Relaxed structures: Pm-3n Nb3Au(110) on R-3m NaInSe2(01-12)

3 cells of Nb3Au(110) on 4 of NaInSe2(01-12), with [1-10] along [01-1-1]; the film is strained by +2.0% and −1.2% in the plane and +0.1% along its normal. The learned potential PET-MAD placed the film on the substrate, for up to three pairs of terminations. DFT then relaxed up to 6 Å on each side of the interface, with the rest of the substrate held and the rest of the film rigid, and the same atoms of each slab alone.

The interface (24 Au, 28 In, 28 Na, 72 Nb and 56 Se atoms), relaxed in r2SCAN+rVV10:
208
Lattice="0 7.27 0 -15.918 0 0 0 0 51.2" pbc="T T F"
Se -15.892 5.424 6.746
Se -11.913 5.424 6.746
Se -7.933 5.424 6.746
Se -3.954 5.424 6.746
In -13.907 4.713 8.308
In -9.927 4.713 8.308
In -5.948 4.713 8.308
In -1.968 4.713 8.308
Na -15.91 0.602 8.353
Na -11.93 0.602 8.353
Na -7.951 0.602 8.353
Na -3.971 0.602 8.353
Se -11.944 3.268 9.789
Se -7.964 3.268 9.789
Se -3.985 3.268 9.789
Se -0.005 3.268 9.789
Se -13.923 6.663 10.153
Se -9.943 6.663 10.153
Se -5.964 6.663 10.153
Se -1.984 6.663 10.153
Na -13.927 1.908 11.592
Na -9.947 1.908 11.592
Na -5.968 1.908 11.592
Na -1.988 1.908 11.592
In -15.916 5.431 11.618
In -11.937 5.431 11.618
In -7.957 5.431 11.618
In -3.978 5.431 11.618
Se -13.928 4.356 13.188
Se -9.949 4.356 13.188
Se -5.969 4.356 13.188
Se -1.99 4.356 13.188
Se -11.938 0.382 13.3
Se -7.959 0.382 13.3
Se -3.98 0.382 13.3
Se 0 0.382 13.3
Na -11.938 2.913 14.879
Na -7.959 2.913 14.879
Na -3.98 2.913 14.879
Na 0 2.913 14.879
In -13.928 6.548 14.879
In -9.949 6.548 14.879
In -5.969 6.548 14.879
In -1.99 6.548 14.879
Se -11.938 5.445 16.457
Se -7.959 5.445 16.457
Se -3.98 5.445 16.457
Se 0 5.445 16.457
Se -13.928 1.471 16.57
Se -9.949 1.471 16.57
Se -5.969 1.471 16.57
Se -1.99 1.471 16.57
In -11.938 0.367 18.148
In -7.959 0.367 18.148
In -3.98 0.367 18.148
In 0 0.367 18.148
Na -13.928 4.003 18.148
Na -9.949 4.003 18.148
Na -5.969 4.003 18.148
Na -1.99 4.003 18.148
Se -13.928 6.534 19.727
Se -9.949 6.534 19.727
Se -5.969 6.534 19.727
Se -1.99 6.534 19.727
Se -11.938 2.56 19.84
Se -7.959 2.56 19.84
Se -3.98 2.56 19.84
Se 0 2.56 19.84
In -13.928 1.457 21.418
In -9.949 1.457 21.418
In -5.969 1.457 21.418
In -1.99 1.457 21.418
Na -11.938 5.092 21.418
Na -7.959 5.092 21.418
Na -3.98 5.092 21.418
Na 0 5.092 21.418
Se -11.938 0.353 22.997
Se -7.959 0.353 22.997
Se -3.98 0.353 22.997
Se 0 0.353 22.997
Se -13.928 3.65 23.109
Se -9.949 3.65 23.109
Se -5.969 3.65 23.109
Se -1.99 3.65 23.109
In -7.959 2.546 24.672
In 0 2.542 24.664
In -11.94 2.555 24.683
In -3.978 2.555 24.683
Na -13.969 6.075 24.702
Na -1.949 6.075 24.702
Na -10.004 6.173 24.736
Na -5.915 6.173 24.736
Se -13.964 1.295 26.136
Se -1.954 1.295 26.136
Se -9.963 1.505 26.253
Se -5.955 1.505 26.253
Se -12.029 4.699 26.469
Se -3.889 4.699 26.469
Se -7.959 4.774 26.465
Se 0 4.584 26.586
Na -7.959 0.138 27.733
Na -12.16 0.074 27.904
Na -3.757 0.074 27.904
In -9.986 3.741 27.978
In -5.931 3.741 27.977
Na 0 7.136 28.016
In -13.966 3.23 28.055
In -1.953 3.23 28.055
Se -9.998 6.879 29.584
Se -5.92 6.88 29.583
Au 0 2.046 29.977
Au -10.728 2.175 30.091
Au -5.191 2.177 30.092
Se -13.414 5.671 30.195
Se -2.503 5.671 30.196
Nb -13.396 2.881 30.896
Nb -2.522 2.879 30.896
Nb -10.831 4.769 30.855
Nb -5.089 4.771 30.856
Nb 0.001 4.888 30.898
Nb -7.96 2.92 31.023
Nb -11.955 0.258 31.74
Nb -3.967 0.257 31.74
Nb -14.569 0.243 31.811
Nb -1.352 0.244 31.811
Nb -9.237 0.321 31.932
Nb -6.684 0.322 31.93
Nb -7.961 4.767 32.625
Nb -0.003 3.054 32.693
Nb -13.237 4.781 32.734
Nb -2.686 4.78 32.734
Nb -10.513 2.995 32.786
Nb -5.407 2.996 32.786
Au -13.259 2.091 33.616
Au -2.665 2.091 33.616
Au -10.624 5.717 33.632
Au -5.301 5.719 33.633
Au -0.003 5.696 33.647
Au -7.961 2.076 33.786
Nb -10.69 1.187 34.527
Nb -5.234 1.188 34.528
Nb -0.003 1.199 34.493
Nb -13.292 6.612 34.514
Nb -7.962 6.55 34.521
Nb -2.63 6.612 34.514
Nb -14.586 3.877 35.472
Nb -11.948 3.909 35.478
Nb -9.3 3.925 35.497
Nb -6.62 3.921 35.499
Nb -3.973 3.913 35.476
Nb -1.335 3.873 35.474
Nb -13.266 1.178 36.395
Nb -7.96 1.178 36.395
Nb -2.654 1.178 36.395
Nb -10.613 6.61 36.396
Nb -5.307 6.61 36.396
Nb -0.001 6.61 36.396
Au -10.613 2.077 37.318
Au -5.307 2.077 37.318
Au -0.001 2.077 37.318
Au -13.266 5.711 37.318
Au -7.96 5.711 37.318
Au -2.654 5.711 37.318
Nb -13.266 2.974 38.239
Nb -7.96 2.974 38.239
Nb -2.654 2.974 38.239
Nb -10.613 4.814 38.239
Nb -5.307 4.814 38.239
Nb -0.001 4.814 38.239
Nb -14.592 0.257 39.161
Nb -11.94 0.261 39.159
Nb -9.286 0.257 39.161
Nb -6.634 0.261 39.159
Nb -3.98 0.257 39.161
Nb -1.328 0.261 39.159
Nb -10.616 2.934 40.131
Nb -5.31 2.934 40.131
Nb -0.004 2.934 40.131
Nb -13.269 4.841 40.092
Nb -7.963 4.841 40.092
Nb -2.657 4.841 40.092
Au -13.266 2.078 40.946
Au -7.96 2.078 40.946
Au -2.654 2.078 40.946
Au -10.616 5.745 40.956
Au -5.31 5.745 40.956
Au -0.004 5.745 40.956
Nb -13.269 6.717 41.931
Nb -7.963 6.717 41.931
Nb -2.657 6.717 41.931
Nb -10.613 1.147 42.113
Nb -5.306 1.147 42.113
Nb -0.001 1.147 42.113
Nb -14.593 3.885 42.734
Nb -11.944 3.89 42.734
Nb -9.287 3.885 42.734
Nb -6.638 3.89 42.734
Nb -3.981 3.885 42.734
Nb -1.332 3.89 42.734
Nb -13.253 1.33 43.658
Nb -7.947 1.33 43.658
Nb -2.641 1.33 43.658
Nb -10.612 6.46 43.706
Nb -5.306 6.46 43.706
Nb 0 6.46 43.706
Au -13.269 5.781 44.486
Au -7.963 5.781 44.486
Au -2.657 5.781 44.486

The strained slab of Pm-3n Nb3Au(110) alone (24 Au and 72 Nb atoms), relaxed in r2SCAN+rVV10:
96
Lattice="0 7.27 0 -15.918 0 0 0 0 28" pbc="T T F"
Au -15.903 2.172 6.861
Au -10.598 2.173 6.864
Au -5.29 2.173 6.864
Nb -13.252 2.785 7.594
Nb -7.944 2.784 7.593
Nb -2.636 2.785 7.594
Nb -15.912 5.004 7.677
Nb -10.606 5.004 7.678
Nb -5.301 5.005 7.678
Nb -14.588 0.249 8.568
Nb -9.281 0.249 8.568
Nb -3.975 0.249 8.568
Nb -11.935 0.252 8.567
Nb -6.629 0.252 8.567
Nb -1.323 0.252 8.567
Nb -13.262 4.778 9.219
Nb -7.957 4.778 9.219
Nb -2.652 4.778 9.219
Nb -10.611 3.086 9.417
Nb -5.306 3.086 9.417
Nb 0 3.085 9.416
Au -13.266 2.138 10.349
Au -7.96 2.138 10.349
Au -2.655 2.138 10.349
Au -10.611 5.696 10.375
Au -5.305 5.696 10.375
Au 0.001 5.696 10.375
Nb -13.264 6.624 11.144
Nb -7.957 6.624 11.144
Nb -2.651 6.624 11.144
Nb -10.611 1.176 11.197
Nb -5.305 1.176 11.197
Nb 0.001 1.176 11.196
Nb -14.593 3.91 12.168
Nb -11.933 3.907 12.169
Nb -9.287 3.91 12.168
Nb -6.627 3.907 12.169
Nb -3.981 3.91 12.169
Nb -1.321 3.907 12.168
Nb -13.262 1.196 13.071
Nb -7.957 1.196 13.071
Nb -2.65 1.196 13.071
Nb -15.916 6.629 13.072
Nb -10.61 6.629 13.072
Nb -5.304 6.629 13.072
Au -15.916 2.095 13.993
Au -10.61 2.095 13.993
Au -5.304 2.095 13.993
Au -13.263 5.73 13.994
Au -7.957 5.73 13.994
Au -2.651 5.73 13.994
Nb -13.263 2.992 14.914
Nb -7.957 2.992 14.914
Nb -2.651 2.992 14.914
Nb -15.916 4.832 14.914
Nb -10.61 4.832 14.914
Nb -5.304 4.832 14.914
Nb -14.588 0.276 15.836
Nb -11.937 0.28 15.835
Nb -9.282 0.276 15.836
Nb -6.631 0.28 15.835
Nb -3.977 0.276 15.836
Nb -1.325 0.28 15.835
Nb -10.613 2.952 16.807
Nb -5.307 2.952 16.807
Nb -0.001 2.952 16.807
Nb -13.266 4.859 16.768
Nb -7.96 4.859 16.768
Nb -2.654 4.859 16.768
Au -13.263 2.097 17.622
Au -7.957 2.097 17.622
Au -2.651 2.097 17.622
Au -10.613 5.764 17.632
Au -5.307 5.764 17.632
Au -0.001 5.764 17.632
Nb -13.266 6.736 18.607
Nb -7.96 6.736 18.607
Nb -2.654 6.736 18.607
Nb -15.915 1.166 18.788
Nb -10.609 1.166 18.788
Nb -5.303 1.166 18.788
Nb -14.59 3.904 19.41
Nb -11.941 3.909 19.41
Nb -9.284 3.904 19.41
Nb -6.635 3.909 19.41
Nb -3.978 3.904 19.41
Nb -1.329 3.909 19.41
Nb -13.25 1.349 20.334
Nb -7.944 1.349 20.334
Nb -2.638 1.349 20.334
Nb -15.915 6.478 20.382
Nb -10.609 6.478 20.382
Nb -5.303 6.478 20.382
Au -13.266 5.799 21.162
Au -7.96 5.799 21.162
Au -2.654 5.799 21.162

The interface (24 Au, 28 In, 28 Na, 72 Nb and 56 Se atoms), relaxed in r2SCAN+rVV10:
208
Lattice="0 7.27 0 -15.918 0 0 0 0 50.4" pbc="T T F"
Se -15.892 5.424 6.605
Se -11.913 5.424 6.605
Se -7.933 5.424 6.605
Se -3.954 5.424 6.605
Na -15.91 0.602 8.213
Na -11.93 0.602 8.213
Na -7.951 0.602 8.213
Na -3.971 0.602 8.213
In -13.907 4.713 8.168
In -9.927 4.713 8.168
In -5.948 4.713 8.168
In -1.968 4.713 8.168
Se -11.944 3.268 9.648
Se -7.964 3.268 9.648
Se -3.985 3.268 9.648
Se -0.005 3.268 9.648
Se -13.923 6.663 10.012
Se -9.943 6.663 10.012
Se -5.964 6.663 10.012
Se -1.984 6.663 10.012
Na -13.927 1.908 11.451
Na -9.947 1.908 11.451
Na -5.968 1.908 11.451
Na -1.988 1.908 11.451
In -15.916 5.431 11.478
In -11.937 5.431 11.478
In -7.957 5.431 11.478
In -3.978 5.431 11.478
Se -13.928 4.356 13.047
Se -9.949 4.356 13.047
Se -5.969 4.356 13.047
Se -1.99 4.356 13.047
Se -11.938 0.382 13.16
Se -7.959 0.382 13.16
Se -3.98 0.382 13.16
Se 0 0.382 13.16
Na -11.938 2.913 14.738
Na -7.959 2.913 14.738
Na -3.98 2.913 14.738
Na 0 2.913 14.738
In -13.928 6.548 14.738
In -9.949 6.548 14.738
In -5.969 6.548 14.738
In -1.99 6.548 14.738
Se -11.938 5.445 16.317
Se -7.959 5.445 16.317
Se -3.98 5.445 16.317
Se 0 5.445 16.317
Se -13.928 1.471 16.43
Se -9.949 1.471 16.43
Se -5.969 1.471 16.43
Se -1.99 1.471 16.43
In -11.938 0.367 18.008
In -7.959 0.367 18.008
In -3.98 0.367 18.008
In 0 0.367 18.008
Na -13.928 4.003 18.008
Na -9.949 4.003 18.008
Na -5.969 4.003 18.008
Na -1.99 4.003 18.008
Se -13.928 6.534 19.587
Se -9.949 6.534 19.587
Se -5.969 6.534 19.587
Se -1.99 6.534 19.587
Se -11.938 2.56 19.699
Se -7.959 2.56 19.699
Se -3.98 2.56 19.699
Se 0 2.56 19.699
In -13.928 1.457 21.278
In -9.949 1.457 21.278
In -5.969 1.457 21.278
In -1.99 1.457 21.278
Na -11.938 5.092 21.278
Na -7.959 5.092 21.278
Na -3.98 5.092 21.278
Na 0 5.092 21.278
Se -11.938 0.353 22.856
Se -7.959 0.353 22.856
Se -3.98 0.353 22.856
Se 0 0.353 22.856
Se -13.928 3.65 22.969
Se -9.949 3.65 22.969
Se -5.969 3.65 22.969
Se -1.99 3.65 22.969
In -11.919 2.559 24.516
In -7.956 2.575 24.546
In -3.982 2.576 24.546
In -0.018 2.559 24.516
Na -13.928 6.082 24.547
Na -9.942 6.147 24.585
Na -1.997 6.147 24.584
Na -5.969 6.162 24.583
Se -13.926 1.36 26.014
Se -9.917 1.471 26.136
Se -2.022 1.472 26.135
Se -5.968 1.461 26.158
Se -15.893 4.609 26.284
Se -11.964 4.612 26.284
Se -7.949 4.723 26.29
Se -3.99 4.724 26.291
Na -15.893 7.236 27.435
Na -11.963 7.238 27.449
Na -7.96 0.014 27.678
Na -3.97 0.015 27.68
In -13.926 3.359 27.876
In -9.965 3.585 27.95
In -5.969 3.607 27.873
In -1.976 3.585 27.954
Se -13.936 6.154 29.15
Se -10.16 6.932 29.502
Se -1.763 6.935 29.499
Se -5.963 6.675 29.731
Nb -15.255 4.224 30.538
Nb -12.569 4.232 30.538
Nb -7.265 4.27 30.561
Nb -4.647 4.272 30.559
Nb -9.95 4.471 30.665
Nb -1.956 4.476 30.669
Nb -11.143 1.567 31.228
Nb -0.784 1.564 31.232
Nb -5.953 1.67 31.239
Nb -8.405 7.06 31.356
Nb -3.51 7.062 31.361
Nb -13.89 7.088 31.459
Au -13.918 2.416 32.128
Au -8.612 2.489 32.19
Au -3.302 2.493 32.187
Au -11.36 6.136 32.384
Au -0.533 6.138 32.378
Au -5.956 6.102 32.503
Nb -13.909 5.169 33.122
Nb -11.274 3.294 33.15
Nb -0.638 3.295 33.153
Nb -5.957 3.395 33.181
Nb -8.633 5.276 33.185
Nb -3.276 5.274 33.182
Nb -15.239 0.742 34.119
Nb -12.585 0.741 34.119
Nb -9.946 0.665 34.059
Nb -7.286 0.736 34.13
Nb -4.618 0.734 34.131
Nb -1.959 0.668 34.052
Nb -13.913 3.364 34.987
Nb -8.603 3.365 34.997
Nb -3.301 3.365 34.995
Nb -11.247 5.199 35.064
Nb -5.953 5.217 35.107
Nb -0.659 5.204 35.061
Au -11.258 2.499 35.956
Au -5.952 2.499 35.956
Au -0.646 2.499 35.956
Au -13.911 6.135 35.956
Au -8.605 6.135 35.956
Au -3.299 6.135 35.956
Nb -13.911 1.602 36.876
Nb -8.605 1.602 36.876
Nb -3.299 1.602 36.876
Nb -11.258 7.032 36.877
Nb -5.952 7.032 36.877
Nb -0.646 7.032 36.877
Nb -15.237 4.319 37.799
Nb -12.585 4.315 37.797
Nb -9.931 4.319 37.799
Nb -7.279 4.315 37.797
Nb -4.625 4.319 37.799
Nb -1.973 4.315 37.797
Nb -11.258 1.601 38.718
Nb -5.952 1.601 38.718
Nb -0.646 1.601 38.718
Nb -13.911 7.033 38.718
Nb -8.605 7.033 38.718
Nb -3.299 7.033 38.718
Au -13.907 2.497 39.626
Au -8.601 2.497 39.626
Au -3.295 2.497 39.626
Au -11.258 6.135 39.628
Au -5.952 6.135 39.628
Au -0.646 6.135 39.628
Nb -11.254 3.442 40.587
Nb -5.948 3.442 40.587
Nb -0.642 3.442 40.587
Nb -13.912 5.192 40.583
Nb -8.607 5.192 40.583
Nb -3.301 5.192 40.583
Nb -15.235 0.687 41.444
Nb -12.584 0.679 41.442
Nb -9.929 0.687 41.444
Nb -7.278 0.679 41.442
Nb -4.623 0.687 41.444
Nb -1.972 0.679 41.442
Nb -13.913 3.356 42.38
Nb -8.607 3.356 42.38
Nb -3.301 3.356 42.38
Nb -11.261 5.279 42.384
Nb -5.955 5.279 42.384
Nb -0.649 5.279 42.384
Au -11.262 2.558 43.289
Au -5.956 2.558 43.289
Au -0.65 2.558 43.289
Au -13.913 6.072 43.286
Au -8.607 6.072 43.286
Au -3.301 6.072 43.286
Nb -13.909 1.486 43.948
Nb -8.603 1.486 43.948
Nb -3.297 1.486 43.948
Nb -11.256 7.141 43.946
Nb -5.95 7.141 43.946
Nb -0.644 7.141 43.946

The strained slab of Pm-3n Nb3Au(110) alone (24 Au and 72 Nb atoms), relaxed in r2SCAN+rVV10:
96
Lattice="0 7.27 0 -15.918 0 0 0 0 26.88" pbc="T T F"
Nb -15.238 4.482 6.869
Nb -12.598 4.464 6.896
Nb -9.921 4.466 6.898
Nb -7.28 4.488 6.867
Nb -4.635 4.511 6.894
Nb -1.967 4.511 6.896
Nb -11.257 1.787 7.529
Nb -5.917 1.802 7.54
Nb -0.686 1.801 7.537
Nb -13.877 7.166 7.532
Nb -8.643 7.167 7.53
Nb -3.297 7.185 7.524
Au -13.933 2.542 8.288
Au -8.584 2.545 8.286
Au -3.302 2.582 8.287
Au -11.261 6.392 8.288
Au -5.974 6.427 8.288
Au -0.625 6.425 8.288
Nb -11.26 3.542 9.288
Nb -5.95 3.561 9.29
Nb -0.652 3.559 9.289
Nb -13.908 5.415 9.291
Nb -8.611 5.416 9.29
Nb -3.301 5.434 9.29
Nb -12.588 0.842 10.231
Nb -9.932 0.844 10.229
Nb -4.63 0.861 10.231
Nb -1.974 0.858 10.229
Nb -15.24 0.852 10.253
Nb -7.281 0.851 10.254
Nb -13.913 3.522 11.12
Nb -8.612 3.522 11.118
Nb -3.303 3.53 11.11
Nb -11.262 5.443 11.111
Nb -5.953 5.451 11.12
Nb -0.652 5.451 11.119
Au -11.262 2.668 12.075
Au -5.956 2.668 12.075
Au -0.65 2.668 12.075
Au -13.915 6.304 12.075
Au -8.609 6.304 12.075
Au -3.303 6.304 12.075
Nb -13.915 1.771 12.996
Nb -8.61 1.771 12.996
Nb -3.304 1.771 12.996
Nb -11.262 7.202 12.996
Nb -5.956 7.202 12.996
Nb -0.65 7.202 12.996
Nb -15.241 4.488 13.918
Nb -12.589 4.484 13.916
Nb -9.935 4.488 13.918
Nb -7.283 4.484 13.916
Nb -4.629 4.488 13.918
Nb -1.977 4.484 13.916
Nb -11.262 1.77 14.838
Nb -5.956 1.77 14.838
Nb -0.65 1.77 14.838
Nb -13.915 7.203 14.837
Nb -8.609 7.203 14.837
Nb -3.303 7.203 14.837
Au -13.911 2.666 15.746
Au -8.605 2.666 15.746
Au -3.299 2.666 15.746
Au -11.262 6.305 15.747
Au -5.956 6.305 15.747
Au -0.65 6.305 15.747
Nb -11.258 3.611 16.707
Nb -5.952 3.611 16.707
Nb -0.646 3.611 16.707
Nb -13.917 5.362 16.702
Nb -8.611 5.362 16.702
Nb -3.305 5.362 16.702
Nb -12.588 0.849 17.561
Nb -7.282 0.849 17.561
Nb -1.976 0.849 17.561
Nb -15.239 0.856 17.563
Nb -9.933 0.856 17.563
Nb -4.627 0.856 17.563
Nb -13.917 3.525 18.499
Nb -8.611 3.525 18.499
Nb -3.305 3.525 18.499
Nb -11.265 5.448 18.504
Nb -5.959 5.448 18.504
Nb -0.653 5.448 18.504
Au -11.266 2.728 19.408
Au -5.96 2.728 19.408
Au -0.654 2.728 19.408
Au -13.917 6.242 19.406
Au -8.611 6.242 19.406
Au -3.305 6.242 19.406
Nb -11.26 0.04 20.066
Nb -5.955 0.04 20.066
Nb -0.648 0.04 20.066
Nb -13.913 1.655 20.067
Nb -8.607 1.655 20.067
Nb -3.301 1.655 20.067

The interface (24 Au, 28 In, 28 Na, 72 Nb and 56 Se atoms), relaxed in r2SCAN+rVV10:
208
Lattice="0 7.27 0 -15.918 0 0 0 0 50.4" pbc="T T F"
Se -15.892 5.424 6.618
Se -11.913 5.424 6.618
Se -7.933 5.424 6.618
Se -3.954 5.424 6.618
Na -15.91 0.602 8.225
Na -11.93 0.602 8.225
Na -7.951 0.602 8.225
Na -3.971 0.602 8.225
In -13.907 4.713 8.18
In -9.927 4.713 8.18
In -5.948 4.713 8.18
In -1.968 4.713 8.18
Se -11.944 3.268 9.661
Se -7.964 3.268 9.661
Se -3.985 3.268 9.661
Se -0.005 3.268 9.661
Se -13.923 6.663 10.025
Se -9.943 6.663 10.025
Se -5.964 6.663 10.025
Se -1.984 6.663 10.025
Na -13.927 1.908 11.464
Na -9.947 1.908 11.464
Na -5.968 1.908 11.464
Na -1.988 1.908 11.464
In -15.916 5.431 11.49
In -11.937 5.431 11.49
In -7.957 5.431 11.49
In -3.978 5.431 11.49
Se -13.928 4.356 13.059
Se -9.949 4.356 13.059
Se -5.969 4.356 13.059
Se -1.99 4.356 13.059
Se -11.938 0.382 13.172
Se -7.959 0.382 13.172
Se -3.98 0.382 13.172
Se 0 0.382 13.172
Na -11.938 2.913 14.75
Na -7.959 2.913 14.75
Na -3.98 2.913 14.75
Na 0 2.913 14.75
In -13.928 6.548 14.75
In -9.949 6.548 14.75
In -5.969 6.548 14.75
In -1.99 6.548 14.75
Se -11.938 5.445 16.329
Se -7.959 5.445 16.329
Se -3.98 5.445 16.329
Se 0 5.445 16.329
Se -13.928 1.471 16.442
Se -9.949 1.471 16.442
Se -5.969 1.471 16.442
Se -1.99 1.471 16.442
In -11.938 0.367 18.02
In -7.959 0.367 18.02
In -3.98 0.367 18.02
In 0 0.367 18.02
Na -13.928 4.003 18.02
Na -9.949 4.003 18.02
Na -5.969 4.003 18.02
Na -1.99 4.003 18.02
Se -13.928 6.534 19.599
Se -9.949 6.534 19.599
Se -5.969 6.534 19.599
Se -1.99 6.534 19.599
Se -11.938 2.56 19.711
Se -7.959 2.56 19.711
Se -3.98 2.56 19.711
Se 0 2.56 19.711
In -13.928 1.457 21.29
In -9.949 1.457 21.29
In -5.969 1.457 21.29
In -1.99 1.457 21.29
Na -11.938 5.092 21.29
Na -7.959 5.092 21.29
Na -3.98 5.092 21.29
Na 0 5.092 21.29
Se -11.938 0.353 22.869
Se -7.959 0.353 22.869
Se -3.98 0.353 22.869
Se 0 0.353 22.869
Se -13.928 3.65 22.981
Se -9.949 3.65 22.981
Se -5.969 3.65 22.981
Se -1.99 3.65 22.981
In -11.946 2.535 24.527
In -0.001 2.54 24.54
In -7.961 2.564 24.563
In -3.987 2.554 24.555
Na -13.931 6.111 24.556
Na -9.933 6.14 24.576
Na -1.979 6.143 24.586
Na -5.979 6.157 24.622
Se -13.934 1.328 26.065
Se -9.976 1.41 26.111
Se -1.983 1.416 26.12
Se -5.977 1.464 26.073
Se -11.934 4.678 26.232
Se -15.888 4.668 26.279
Se -8 4.745 26.396
Se -3.941 4.775 26.374
Na -8.073 0.107 27.746
Na -11.932 7.141 27.694
Na -0.054 7.168 27.744
Na -3.966 0.155 27.768
In -13.856 3.359 27.839
In -10.072 3.52 27.903
In -1.908 3.573 27.866
In -5.953 3.651 27.911
Se -13.939 6.486 29.621
Se -6.061 0.148 29.664
Se -10.039 6.978 30.013
Se -2.089 6.978 30.022
Nb -3.46 4.184 30.425
Nb -11.587 2.544 30.47
Nb -0.863 2.486 30.483
Nb -6.124 2.598 30.535
Nb -14.093 4.073 30.542
Nb -8.63 4.208 30.461
Au -14.142 1.383 31.322
Au -8.819 1.641 31.436
Au -11.384 5.098 31.447
Au -6.063 5.296 31.354
Au -3.495 1.604 31.455
Au -0.766 5.075 31.461
Nb -11.427 0.62 32.255
Nb -0.86 0.602 32.299
Nb -6.151 0.654 32.293
Nb -14.069 6.048 32.282
Nb -8.767 6.092 32.263
Nb -3.409 6.071 32.27
Nb -12.736 3.254 33.039
Nb -15.422 3.237 33.122
Nb -4.774 3.433 33.096
Nb -7.465 3.453 33.068
Nb -2.139 3.35 33.211
Nb -10.105 3.359 33.259
Nb -14.085 0.572 34.09
Nb -8.786 0.612 34.122
Nb -3.509 0.6 34.133
Nb -11.435 6.108 34.122
Nb -6.117 6.127 34.093
Nb -0.804 6.096 34.135
Au -11.462 1.546 35.023
Au -0.828 1.535 35.035
Au -6.141 1.593 34.989
Au -14.074 5.112 34.979
Au -8.756 5.172 35.024
Au -3.478 5.16 35.025
Nb -14.088 2.434 35.947
Nb -8.782 2.434 35.947
Nb -3.476 2.434 35.947
Nb -11.435 4.273 35.947
Nb -6.129 4.273 35.947
Nb -0.823 4.273 35.947
Nb -15.415 6.986 36.867
Nb -12.76 6.99 36.869
Nb -10.109 6.986 36.867
Nb -7.454 6.99 36.869
Nb -4.803 6.986 36.867
Nb -2.148 6.99 36.869
Nb -11.434 2.435 37.788
Nb -6.128 2.435 37.788
Nb -0.822 2.435 37.788
Nb -14.088 4.272 37.788
Nb -8.781 4.272 37.788
Nb -3.475 4.272 37.788
Au -14.088 1.536 38.71
Au -8.782 1.536 38.71
Au -3.476 1.536 38.71
Au -11.435 5.171 38.71
Au -6.129 5.171 38.71
Au -0.823 5.171 38.71
Nb -11.434 0.666 39.656
Nb -6.128 0.666 39.656
Nb -0.823 0.666 39.656
Nb -14.09 6.044 39.656
Nb -8.784 6.044 39.656
Nb -3.478 6.044 39.656
Nb -15.41 3.351 40.534
Nb -12.756 3.352 40.541
Nb -10.104 3.351 40.534
Nb -7.45 3.352 40.541
Nb -4.798 3.351 40.534
Nb -2.144 3.352 40.541
Nb -14.079 0.655 41.46
Nb -8.773 0.655 41.46
Nb -3.467 0.655 41.46
Nb -11.432 6.049 41.458
Nb -6.127 6.049 41.458
Nb -0.82 6.049 41.458
Au -11.422 1.588 42.429
Au -6.116 1.588 42.429
Au -0.81 1.588 42.429
Au -14.09 5.11 42.424
Au -8.784 5.11 42.424
Au -3.478 5.11 42.424
Nb -14.072 2.449 43.192
Nb -8.766 2.449 43.192
Nb -3.46 2.449 43.192
Nb -11.437 4.253 43.193
Nb -6.13 4.253 43.193
Nb -0.825 4.253 43.193
Nb -15.406 6.984 43.922
Nb -12.759 6.983 43.918
Nb -10.1 6.984 43.922
Nb -7.453 6.983 43.918
Nb -4.794 6.984 43.922
Nb -2.147 6.983 43.918

The strained slab of Pm-3n Nb3Au(110) alone (24 Au and 72 Nb atoms), relaxed in r2SCAN+rVV10:
96
Lattice="0 7.27 0 -15.918 0 0 0 0 26.88" pbc="T T F"
Nb -11.366 2.544 6.836
Nb -0.945 2.554 6.85
Nb -8.902 4.187 6.846
Nb -3.443 4.199 6.836
Nb -6.112 2.575 6.88
Nb -14.081 4.174 6.874
Au -14.114 1.487 7.475
Au -8.751 1.461 7.477
Au -3.521 1.456 7.479
Au -11.485 5.278 7.479
Au -6.164 5.271 7.472
Au -0.802 5.268 7.477
Nb -11.442 0.649 8.397
Nb -6.142 0.608 8.403
Nb -0.845 0.635 8.394
Nb -14.104 6.132 8.392
Nb -8.809 6.105 8.4
Nb -3.49 6.09 8.4
Nb -15.424 3.375 9.274
Nb -12.79 3.377 9.271
Nb -10.128 3.365 9.271
Nb -7.469 3.371 9.264
Nb -4.823 3.373 9.266
Nb -2.155 3.361 9.27
Nb -8.797 0.598 10.238
Nb -3.495 0.596 10.236
Nb -11.444 6.147 10.237
Nb -6.146 6.138 10.246
Nb -0.845 6.147 10.242
Nb -14.102 0.598 10.252
Au -11.455 1.595 11.142
Au -6.146 1.595 11.134
Au -0.835 1.594 11.139
Au -14.104 5.149 11.134
Au -8.797 5.145 11.14
Au -3.49 5.145 11.142
Nb -14.105 2.451 12.069
Nb -8.799 2.451 12.069
Nb -3.493 2.451 12.069
Nb -11.452 4.29 12.068
Nb -6.146 4.29 12.068
Nb -0.84 4.29 12.068
Nb -15.432 7.003 12.989
Nb -12.777 7.007 12.991
Nb -10.126 7.003 12.989
Nb -7.471 7.007 12.991
Nb -4.82 7.003 12.989
Nb -2.165 7.007 12.991
Nb -11.451 2.452 13.909
Nb -6.145 2.452 13.909
Nb -0.839 2.452 13.909
Nb -14.104 4.289 13.91
Nb -8.798 4.289 13.91
Nb -3.492 4.289 13.91
Au -14.104 1.552 14.831
Au -8.798 1.552 14.831
Au -3.492 1.552 14.831
Au -11.451 5.188 14.832
Au -6.145 5.188 14.832
Au -0.839 5.188 14.832
Nb -11.451 0.683 15.778
Nb -6.145 0.683 15.778
Nb -0.839 0.683 15.778
Nb -14.106 6.061 15.778
Nb -8.8 6.061 15.778
Nb -3.494 6.061 15.778
Nb -15.427 3.368 16.656
Nb -12.772 3.369 16.663
Nb -10.121 3.368 16.656
Nb -7.466 3.369 16.663
Nb -4.815 3.368 16.656
Nb -2.16 3.369 16.663
Nb -14.095 0.672 17.581
Nb -8.789 0.672 17.581
Nb -3.483 0.672 17.581
Nb -11.449 6.066 17.58
Nb -6.143 6.066 17.58
Nb -0.837 6.066 17.58
Au -14.107 5.127 18.546
Au -8.801 5.127 18.546
Au -3.495 5.127 18.546
Au -11.439 1.605 18.551
Au -6.133 1.605 18.551
Au -0.827 1.605 18.551
Nb -14.089 2.466 19.313
Nb -8.783 2.466 19.313
Nb -3.477 2.466 19.313
Nb -11.453 4.27 19.315
Nb -6.147 4.27 19.315
Nb -0.841 4.27 19.315
Nb -15.422 7.001 20.044
Nb -12.775 7 20.04
Nb -10.117 7.001 20.044
Nb -7.469 7 20.04
Nb -4.811 7.001 20.044
Nb -2.163 7 20.04
